Relaxed surfaces of Nb (Pmma)

Miller indices refer to the conventional cell with roughly a = 16.3 Å, b = 4.7 Å, c = 2.9 Å. A slab's termination, or an adsorbate's site, needn't be the most stable one. Unless it was free, the lattice is the bulk crystal's, which may come from another functional.

A (211) slab (Nb60), relaxed in r2SCAN with the first 16 atoms held:
60
Lattice="5.5295 0 0 -2.7542 17.0762 0 0 0 25.5317" pbc="T T F"
Nb 0.465 5.508 11.239
Nb 3.943 9.735 11.193
Nb 2.975 6.668 12.038
Nb 0.922 10.895 11.992
Nb 3.53 12.169 12.647
Nb 4.607 2.135 12.75
Nb -1.587 15.003 12.734
Nb 1.587 0.727 12.798
Nb 0 7.865 12.766
Nb 0.922 13.595 12.782
Nb 1.388 16.403 12.766
Nb 1.999 3.561 12.884
Nb 4.607 4.835 13.54
Nb 2.555 9.062 13.494
Nb 1.587 5.995 14.339
Nb -0.465 10.222 14.293
Nb 0.244 8.014 7.654
Nb -2.026 12.614 7.841
Nb 0.891 13.794 8.138
Nb -1.624 15.155 8.127
Nb 1.553 0.821 8.229
Nb 4.48 2.14 8.243
Nb 1.917 3.392 8.203
Nb 1.367 16.51 8.19
Nb 2.801 9.225 8.252
Nb -0.706 4.911 8.363
Nb 1.803 6.179 8.906
Nb -0.245 10.365 8.863
Nb -1.149 7.343 9.719
Nb 2.234 11.571 9.773
Nb -0.593 12.911 10.271
Nb 1.407 8.55 10.42
Nb 2.406 14.357 10.379
Nb -0.117 15.751 10.436
Nb 0.07 0.053 10.486
Nb 3.046 1.435 10.525
Nb 0.509 2.829 10.464
Nb 3.397 4.241 10.524
Nb 2.132 11.489 15.008
Nb 2.484 14.294 15.006
Nb -0.07 15.677 15.046
Nb 4.123 7.18 15.112
Nb -0.509 12.901 15.068
Nb -2.637 17.055 15.096
Nb 3.123 1.373 15.153
Nb 0.593 2.819 15.261
Nb 3.295 4.159 15.759
Nb 1.149 8.387 15.812
Nb 3.727 9.551 16.625
Nb 0.245 5.365 16.669
Nb 0.706 10.819 17.169
Nb 2.729 6.505 17.28
Nb -1.917 12.338 17.328
Nb 1.049 13.59 17.288
Nb -1.553 14.909 17.303
Nb 1.408 16.296 17.341
Nb 1.624 0.575 17.404
Nb 4.639 1.936 17.394
Nb 2.026 3.116 17.691
Nb -0.244 7.716 17.878

A (411) slab (Nb60), relaxed in r2SCAN with the first 20 atoms held:
60
Lattice="5.5295 0 0 0.0211 18.9886 0 0 0 25.3393" pbc="T T F"
Nb 2.975 1.351 10.971
Nb 0.465 2.728 11.266
Nb 0.776 13.698 11.528
Nb 5.33 10.479 11.597
Nb 3.387 4.079 11.742
Nb 4.362 7.299 11.673
Nb 3.698 15.049 12.004
Nb 1.188 16.427 12.299
Nb 0.465 5.156 12.686
Nb 1.388 8.284 12.67
Nb 2.31 11.411 12.653
Nb 4.163 17.778 12.67
Nb 1.587 0.14 13.04
Nb 4.607 1.518 13.335
Nb 4.918 12.488 13.598
Nb 2.975 6.088 13.743
Nb 3.943 9.268 13.666
Nb 1.999 2.869 13.811
Nb 2.31 13.839 14.074
Nb 5.33 15.216 14.369
Nb 3.639 16.412 7.691
Nb 1.057 17.626 7.995
Nb 4.005 18.896 8.223
Nb 1.446 1.281 8.59
Nb 3.286 7.501 8.801
Nb 4.215 10.745 8.752
Nb 4.893 13.913 8.792
Nb 4.421 2.567 8.961
Nb 1.947 3.836 9.189
Nb 2.177 14.981 9.408
Nb 1.07 11.722 9.523
Nb 0.181 8.483 9.595
Nb 4.762 5.27 9.71
Nb 5.14 16.358 9.946
Nb 2.591 17.684 10.271
Nb 0.015 0.043 10.622
Nb 1.858 6.316 10.614
Nb 2.795 9.48 10.563
Nb 3.659 12.602 10.614
Nb 5.494 7.096 14.718
Nb 0.947 10.262 14.725
Nb 2.787 16.545 14.721
Nb 4.562 3.916 14.79
Nb 0.256 17.886 15.085
Nb 3.274 0.303 15.402
Nb 3.583 11.273 15.613
Nb 2.492 8.096 15.738
Nb 1.485 4.919 15.833
Nb 0.628 1.652 15.937
Nb 0.857 12.739 16.132
Nb 3.896 14.011 16.367
Nb 5.142 9.032 16.676
Nb 1.348 15.332 16.724
Nb 4.041 5.93 16.797
Nb 3.25 2.711 16.882
Nb 4.358 16.717 17.081
Nb 1.872 18.082 17.329
Nb 5.486 3.7 17.643
Nb 0.908 6.877 17.561
Nb 4.8 0.313 17.72

A (311) slab (Nb60), relaxed in r2SCAN with the first 23 atoms held:
60
Lattice="5.5295 0 0 -1.3665 17.8979 0 0 0 25.6988" pbc="T T F"
Nb 3.387 4.184 10.909
Nb 2.31 11.572 10.967
Nb 1.388 8.467 11.345
Nb 0.465 5.363 11.723
Nb -0.612 12.751 11.781
Nb 2.31 14.148 12.097
Nb 3.943 9.56 12.221
Nb -0.199 15.55 12.231
Nb 2.775 16.935 12.443
Nb 1.587 0.421 12.654
Nb 2.975 6.411 12.664
Nb 4.607 1.824 12.788
Nb 1.999 3.221 13.104
Nb 0.922 10.608 13.162
Nb 0 7.504 13.54
Nb 4.607 4.399 13.918
Nb 3.53 11.787 13.976
Nb 0.922 13.184 14.293
Nb 2.555 8.597 14.416
Nb 3.943 14.587 14.426
Nb 1.388 15.971 14.638
Nb -1.167 17.356 14.849
Nb 1.587 5.447 14.86
Nb 2.136 14.845 7.632
Nb -0.437 16.099 7.866
Nb 2.622 17.508 7.953
Nb 1.458 1.042 8.14
Nb 1.389 11.459 8.08
Nb 4.428 2.383 8.344
Nb 1.881 3.588 8.421
Nb 0.298 8.303 8.45
Nb 4.786 5.101 8.795
Nb 3.635 12.533 8.761
Nb 2.787 9.376 9.138
Nb 1.804 6.241 9.525
Nb 0.757 13.715 9.549
Nb 3.652 15.134 9.905
Nb -0.145 10.496 10.001
Nb 1.165 16.566 10.066
Nb 0.002 0.039 10.266
Nb 4.403 7.351 10.435
Nb 2.998 1.401 10.493
Nb 0.494 2.801 10.621
Nb 3.193 0.804 15.087
Nb -0.471 9.685 15.341
Nb 0.637 2.202 15.355
Nb 4.113 6.564 15.779
Nb 3.335 3.465 16.062
Nb 2.154 10.839 16.131
Nb -0.587 12.257 16.453
Nb 1.218 7.679 16.638
Nb 2.488 13.634 16.579
Nb -0.085 14.926 16.757
Nb 0.392 4.464 17.047
Nb 2.905 16.298 16.989
Nb 0.339 17.586 17.228
Nb 3.65 8.752 17.309
Nb 4.737 1.082 17.396
Nb 2.675 5.584 17.707
Nb 2.077 2.181 17.839

A (011) slab (Nb60), relaxed in r2SCAN with the first 22 atoms held:
60
Lattice="5.5295 0 0 0 16.3892 0 0 0 26.52" pbc="T T F"
Nb 2.555 9.548 11.225
Nb 2.555 15.036 11.225
Nb 5.064 10.885 11.666
Nb 5.064 13.698 11.666
Nb 2.142 12.292 11.938
Nb 1.999 4.097 12.185
Nb 4.607 2.691 12.456
Nb 4.607 5.504 12.456
Nb 1.587 1.353 12.897
Nb 1.587 6.842 12.897
Nb 4.142 0 13.26
Nb 4.142 8.195 13.26
Nb 1.167 9.548 13.623
Nb 1.167 15.036 13.623
Nb 3.677 10.885 14.064
Nb 3.677 13.698 14.064
Nb 0.755 12.292 14.335
Nb 0.612 4.097 14.582
Nb 3.219 2.691 14.854
Nb 3.219 5.504 14.854
Nb 0.199 1.353 15.295
Nb 0.199 6.842 15.295
Nb 4.876 4.097 7.563
Nb 1.914 2.664 7.812
Nb 1.914 5.531 7.812
Nb 4.46 1.411 8.185
Nb 4.46 6.784 8.185
Nb 1.499 0.069 8.531
Nb 1.499 8.126 8.531
Nb 4.008 9.483 8.886
Nb 4.008 15.101 8.886
Nb 0.916 10.791 9.336
Nb 0.916 13.793 9.336
Nb 3.488 12.292 9.639
Nb 3.441 4.097 9.764
Nb 0.514 2.688 10.095
Nb 0.514 5.507 10.095
Nb 3.02 1.335 10.515
Nb 3.02 6.86 10.515
Nb 0.025 8.196 10.867
Nb 0.025 16.388 10.867
Nb 2.729 0.002 15.653
Nb 2.729 8.193 15.653
Nb 5.264 9.53 16.005
Nb 5.264 15.054 16.005
Nb 2.24 10.883 16.426
Nb 2.24 13.701 16.426
Nb 4.843 12.292 16.756
Nb 4.796 4.097 16.881
Nb 1.838 2.596 17.184
Nb 1.838 5.598 17.184
Nb 4.275 1.288 17.634
Nb 4.275 6.906 17.634
Nb 1.255 8.263 17.989
Nb 1.255 16.32 17.989
Nb 3.824 9.605 18.335
Nb 3.824 14.979 18.335
Nb 0.84 10.858 18.708
Nb 0.84 13.725 18.708
Nb 3.408 12.292 18.957

A (301) slab (Nb60), relaxed in r2SCAN with the first 21 atoms held:
60
Lattice="4.7857 0 0 0 18.3757 0 0 0 27.0312" pbc="T T F"
Nb 2.393 3.59 11.35
Nb 0 14.303 11.452
Nb 0 17.123 11.841
Nb 0 1.567 12.229
Nb 2.393 12.28 12.331
Nb 0 10.541 12.651
Nb 2.393 8.952 12.826
Nb 2.393 15.1 12.838
Nb 0 7.309 13.076
Nb 2.393 5.665 13.326
Nb 2.393 17.893 13.314
Nb 0 4.076 13.501
Nb 2.393 2.337 13.821
Nb 0 13.05 13.923
Nb 0 15.87 14.311
Nb 0 0.315 14.7
Nb 2.393 11.028 14.802
Nb 0 9.289 15.121
Nb 2.393 7.7 15.297
Nb 2.393 13.848 15.309
Nb 0 6.056 15.547
Nb 2.393 14.888 7.667
Nb 2.393 11.434 8.035
Nb 2.393 17.774 8.018
Nb 0 13.144 8.081
Nb 0 9.85 8.223
Nb 2.393 1.926 8.375
Nb 2.393 8.123 8.467
Nb 0 6.46 8.674
Nb 0 15.801 8.918
Nb 2.393 4.827 9.001
Nb 0 0.168 9.336
Nb 0 2.869 9.705
Nb 2.393 13.59 9.872
Nb 0 11.744 10.25
Nb 2.393 10.152 10.356
Nb 2.393 16.455 10.352
Nb 0 8.524 10.549
Nb 2.393 0.817 10.839
Nb 2.393 6.874 10.828
Nb 0 5.297 11.049
Nb 2.393 4.411 15.807
Nb 2.393 16.623 15.757
Nb 0 2.807 16.032
Nb 2.393 1.092 16.345
Nb 0 11.78 16.406
Nb 0 14.589 16.84
Nb 0 17.487 17.138
Nb 2.393 9.77 17.257
Nb 0 8.091 17.539
Nb 2.393 6.476 17.704
Nb 2.393 12.547 17.799
Nb 0 4.791 17.944
Nb 2.393 3.162 18.205
Nb 2.393 15.372 18.229
Nb 0 1.609 18.428
Nb 2.393 18.187 18.675
Nb 0 10.822 18.845
Nb 0 13.26 19.15
Nb 0 16.356 19.365

A (11 2 0) slab (Nb96), relaxed in r2SCAN with the first 34 atoms held:
96
Lattice="2.77 0 0 0 58.006 0 0 0 25.5973" pbc="T T F"
Nb 0.929 14.955 10.962
Nb 0.929 43.958 10.962
Nb 1.804 17.685 11.211
Nb 1.804 46.688 11.211
Nb 0 20.424 11.446
Nb 0 49.427 11.446
Nb 0.966 23.163 11.682
Nb 0.966 52.166 11.682
Nb 1.841 25.893 11.931
Nb 1.841 54.896 11.931
Nb 0.143 28.662 12.123
Nb 0.143 57.665 12.123
Nb 1.841 2.428 12.314
Nb 1.841 31.431 12.314
Nb 0.966 5.158 12.563
Nb 0.966 34.161 12.563
Nb 0 7.897 12.799
Nb 0 36.9 12.799
Nb 1.804 10.635 13.035
Nb 1.804 39.638 13.035
Nb 0.929 13.366 13.283
Nb 0.929 42.368 13.283
Nb 2.627 16.134 13.475
Nb 2.627 45.137 13.475
Nb 0.929 18.903 13.667
Nb 0.929 47.906 13.667
Nb 1.804 21.634 13.915
Nb 1.804 50.637 13.915
Nb 0 24.372 14.151
Nb 0 53.375 14.151
Nb 0.966 27.111 14.387
Nb 0.966 56.114 14.387
Nb 1.841 0.838 14.635
Nb 1.841 29.841 14.635
Nb 2.681 0.183 7.573
Nb 1.784 2.787 7.714
Nb 1.902 31.977 7.834
Nb 0.955 5.503 7.965
Nb 0.955 34.579 7.961
Nb 0.062 8.244 8.17
Nb 0.106 37.273 8.175
Nb 1.892 10.891 8.387
Nb 1.944 39.922 8.378
Nb 1.784 13.807 8.632
Nb 1.735 42.811 8.634
Nb 0.01 16.512 8.824
Nb 0.012 45.529 8.821
Nb 0.938 19.212 9.086
Nb 0.939 48.224 9.08
Nb 1.859 21.973 9.323
Nb 1.863 50.971 9.307
Nb 0.01 24.698 9.544
Nb 2.765 53.669 9.484
Nb 1.477 56.483 9.584
Nb 1.03 27.359 9.771
Nb 0.968 30.295 9.844
Nb 0.868 1.252 9.9
Nb 0.003 3.965 10.106
Nb 0.022 33.003 10.152
Nb 1.874 6.703 10.335
Nb 1.881 35.734 10.359
Nb 0.98 9.42 10.558
Nb 1.004 38.439 10.565
Nb 0.037 12.179 10.724
Nb 0.034 41.184 10.724
Nb 2.736 3.613 14.873
Nb 2.733 32.617 14.873
Nb 1.766 6.357 15.033
Nb 1.79 35.376 15.04
Nb 0.889 9.063 15.239
Nb 0.896 38.094 15.263
Nb 2.748 11.794 15.445
Nb 2.767 40.832 15.491
Nb 1.902 43.544 15.698
Nb 1.802 14.501 15.753
Nb 1.74 17.437 15.827
Nb 1.293 46.319 16.014
Nb 2.76 20.098 16.053
Nb 0.005 49.133 16.113
Nb 0.911 22.824 16.274
Nb 0.907 51.832 16.291
Nb 1.832 25.584 16.511
Nb 1.831 54.578 16.517
Nb 2.76 28.284 16.773
Nb 2.758 57.274 16.776
Nb 1.035 1.986 16.963
Nb 0.986 30.99 16.965
Nb 0.826 4.874 17.219
Nb 0.878 33.906 17.211
Nb 2.664 7.523 17.422
Nb 2.708 36.552 17.428
Nb 1.815 10.217 17.636
Nb 1.815 39.293 17.632
Nb 0.868 12.819 17.763
Nb 0.987 42.009 17.884
Nb 0.089 44.613 18.024

A (401) slab (Nb60), relaxed in r2SCAN with the first 16 atoms held:
60
Lattice="4.7857 0 0 0 19.7833 0 0 0 25.4346" pbc="T T F"
Nb 0 2.749 11.16
Nb 2.393 17.652 11.159
Nb 2.393 0.58 11.981
Nb 0 15.482 11.98
Nb 2.393 13.366 12.599
Nb 0 5.08 12.736
Nb 0 8.34 12.717
Nb 2.393 10.002 12.675
Nb 0 11.601 12.699
Nb 0 18.232 12.717
Nb 2.393 3.314 12.836
Nb 2.393 6.678 12.76
Nb 0 1.198 13.455
Nb 2.393 16.101 13.454
Nb 0 13.931 14.274
Nb 2.393 18.812 14.275
Nb 2.393 3.585 7.648
Nb 0 18.337 7.588
Nb 2.393 13.089 8.137
Nb 0 14.65 8.117
Nb 2.393 16.429 8.063
Nb 0 1.557 8.197
Nb 0 8.136 8.235
Nb 0 11.47 8.197
Nb 2.393 9.724 8.252
Nb 2.393 6.453 8.391
Nb 0 4.272 8.856
Nb 2.393 19.147 8.85
Nb 2.393 2.107 9.698
Nb 0 16.962 9.684
Nb 0 13.175 10.349
Nb 2.393 14.907 10.257
Nb 0 6.613 10.423
Nb 0 9.888 10.388
Nb 2.393 11.555 10.364
Nb 0 19.766 10.353
Nb 2.393 4.847 10.465
Nb 2.393 8.219 10.471
Nb 0 6.792 15.047
Nb 2.393 8.462 14.964
Nb 0 10.067 15.012
Nb 2.393 11.833 14.97
Nb 0 3.505 15.086
Nb 2.393 5.125 15.071
Nb 0 16.698 15.082
Nb 2.393 1.774 15.178
Nb 2.393 14.573 15.736
Nb 0 19.501 15.75
Nb 0 12.408 16.578
Nb 2.393 17.317 16.584
Nb 2.393 10.228 17.044
Nb 0 5.211 17.238
Nb 2.393 6.956 17.183
Nb 0 8.544 17.199
Nb 0 15.123 17.238
Nb 0 2.03 17.317
Nb 2.393 3.592 17.298
Nb 2.393 0.251 17.372
Nb 2.393 13.095 17.786
Nb 0 18.127 17.846

A (321) slab (Nb72), relaxed in r2SCAN with the first 27 atoms held:
72
Lattice="7.3209 0 0 -1.0322 17.2661 0 0 0 25.0221" pbc="T T F"
Nb 0.703 2.745 10.757
Nb 0.64 12.836 10.828
Nb 3.49 11.281 11.05
Nb 6.488 9.831 11.172
Nb 1.263 15.611 11.18
Nb 2.096 8.348 11.346
Nb 2.929 1.086 11.512
Nb 5.026 6.865 11.52
Nb 0.703 5.415 11.642
Nb 3.552 3.86 11.864
Nb 3.49 13.951 11.935
Nb 4.192 16.696 12.205
Nb 5.927 2.175 12.476
Nb 5.865 12.267 12.546
Nb 1.393 10.711 12.769
Nb 4.391 9.261 12.891
Nb -0.833 15.041 12.899
Nb 0 7.778 13.065
Nb 0.833 0.516 13.23
Nb 2.929 6.296 13.238
Nb 5.927 4.846 13.361
Nb 1.456 3.29 13.583
Nb 1.393 13.381 13.654
Nb 2.096 16.127 13.924
Nb 3.831 1.606 14.194
Nb 3.768 11.697 14.265
Nb 6.618 10.142 14.488
Nb 5.046 14.238 7.691
Nb 5.611 16.857 7.937
Nb 3.365 10.968 7.962
Nb 0.197 12.76 7.978
Nb 6.313 9.452 8.133
Nb -0.071 2.246 8.27
Nb 1.946 8.032 8.282
Nb 4.897 6.461 8.422
Nb 0.557 15.272 8.395
Nb 0.464 5.001 8.556
Nb 2.17 0.644 8.77
Nb 2.783 3.311 9.04
Nb 2.785 13.429 9.099
Nb 1.264 10.408 9.438
Nb 5.513 11.862 9.391
Nb 3.402 16.223 9.447
Nb 4.219 8.896 9.634
Nb 5.008 1.62 9.793
Nb -0.184 7.405 9.796
Nb 2.789 5.961 9.951
Nb 5.652 4.396 10.067
Nb 5.691 14.594 10.191
Nb 0.029 0.022 10.526
Nb 4.357 14.467 14.547
Nb 2.277 8.71 14.621
Nb 5.197 7.244 14.778
Nb 4.982 17.189 14.869
Nb 3.886 4.315 15.03
Nb 0.826 5.728 14.973
Nb 6.685 2.724 15.33
Nb -0.763 12.835 15.419
Nb -0.058 15.549 15.659
Nb 1.672 0.891 15.918
Nb 1.734 11.098 15.955
Nb 0.157 8.126 16.137
Nb 4.503 9.682 16.08
Nb 3.106 6.66 16.295
Nb 2.171 13.845 16.313
Nb 1.882 3.474 16.467
Nb 6.044 5.189 16.461
Nb 2.878 16.567 16.642
Nb 4.501 2 16.872
Nb 4.306 12.425 16.96
Nb 5 14.955 17.139
Nb 6.609 0.512 17.342

A (311) slab (Nb60), relaxed in r2SCAN with the first 21 atoms held:
60
Lattice="5.5295 0 0 -1.3665 17.8979 0 0 0 25.3786" pbc="T T F"
Nb 4.775 5.147 10.967
Nb 3.698 12.535 11.025
Nb 2.775 9.431 11.403
Nb 1.853 6.326 11.781
Nb 0.776 13.714 11.838
Nb 3.698 15.111 12.155
Nb -0.199 10.524 12.278
Nb 1.188 16.513 12.289
Nb 0 0 12.5
Nb 2.975 1.385 12.712
Nb 4.362 7.374 12.722
Nb 0.465 2.787 12.846
Nb 3.387 4.184 13.162
Nb 2.31 11.572 13.22
Nb 1.388 8.467 13.598
Nb 0.465 5.363 13.976
Nb -0.612 12.751 14.034
Nb 2.31 14.148 14.35
Nb 3.943 9.56 14.474
Nb -0.199 15.55 14.484
Nb 2.775 16.935 14.696
Nb 4.676 8.034 7.651
Nb 3.497 15.79 7.696
Nb 0.95 17.082 7.928
Nb 5.361 0.562 8.009
Nb 2.724 12.448 8.136
Nb 2.851 1.982 8.181
Nb 0.316 3.275 8.356
Nb 3.425 4.616 8.413
Nb 1.66 9.176 8.398
Nb 0.646 6.11 8.748
Nb -0.516 13.494 8.818
Nb 4.197 10.291 9.172
Nb 3.249 7.197 9.618
Nb 2.138 14.685 9.617
Nb 1.236 11.464 10.036
Nb -0.493 16.098 9.964
Nb 2.553 17.532 10.13
Nb 1.392 1.008 10.327
Nb 4.384 2.379 10.531
Nb 0.231 8.326 10.492
Nb 1.888 3.802 10.606
Nb 1.607 0.402 14.879
Nb 2.956 6.417 14.928
Nb 4.67 1.863 15.063
Nb 2.012 3.244 15.406
Nb 0.92 10.673 15.408
Nb -0.035 7.557 15.788
Nb 3.556 11.799 16.207
Nb 4.573 4.461 16.29
Nb 0.807 13.28 16.536
Nb 3.884 14.618 16.614
Nb 2.592 8.641 16.692
Nb 1.344 15.94 16.81
Nb 1.55 5.458 17.026
Nb -1.168 17.383 16.996
Nb 3.226 0.859 17.081
Nb 0.687 2.132 17.35
Nb -0.48 9.748 17.371
Nb 4.066 6.625 17.729
